Relaxed surfaces of Be2SeTe (P-4m2)

Miller indices refer to the conventional cell with roughly a = 3.8 Å, c = 5.4 Å. A slab's termination, or an adsorbate's site, needn't be the most stable one. Unless it was free, the lattice is the bulk crystal's, which may come from another functional.

A (100) slab (8 Be, 4 Se and 4 Te atoms), relaxed in r2SCAN with the first 8 atoms held:
16
Lattice="3.8339 0 0 0 5.4063 0 0 0 27.6788" pbc="T T F"
Te 1.917 2.703 10.964
Be 0 4.165 10.964
Se 0 0 12.881
Be 1.917 1.241 12.881
Te 1.917 2.703 14.798
Be 0 4.165 14.798
Se 0 0 16.715
Be 1.917 1.241 16.715
Te 1.917 2.652 6.919
Be 0 3.784 7.671
Be 1.917 1.283 8.958
Se 0 0.026 9.089
Be 0 4.174 18.644
Te 1.917 2.716 18.661
Be 1.917 0.889 20.153
Se 0 5.319 20.565

A (112) slab (14 Be, 7 Se and 7 Te atoms), relaxed in r2SCAN:
28
Lattice="5.422 0 0 0 7.6568 0 0 0 25.9017" pbc="T T F"
Te 2.743 1.955 6.954
Se 2.705 5.658 7.214
Be 1.765 7.557 7.62
Be 1.573 3.877 7.719
Be 4.016 5.636 9.03
Be 3.966 1.986 9.085
Te 5.353 7.655 9.099
Se 5.347 3.797 9.15
Se 2.653 1.891 10.997
Be 1.307 3.727 10.981
Be 1.281 0.063 11.119
Te 2.659 5.731 11.053
Be 3.999 1.811 12.847
Te 5.357 3.806 12.951
Se 5.356 7.635 12.951
Be 3.999 5.802 13.055
Te 2.659 1.881 14.848
Be 1.281 7.549 14.783
Be 1.307 3.885 14.921
Se 2.653 5.721 14.904
Se 5.347 3.815 16.751
Be 3.966 5.627 16.817
Te 5.353 7.615 16.803
Be 4.016 1.976 16.872
Be 1.573 3.735 18.183
Be 1.765 0.055 18.281
Se 2.705 1.955 18.688
Te 2.743 5.658 18.947
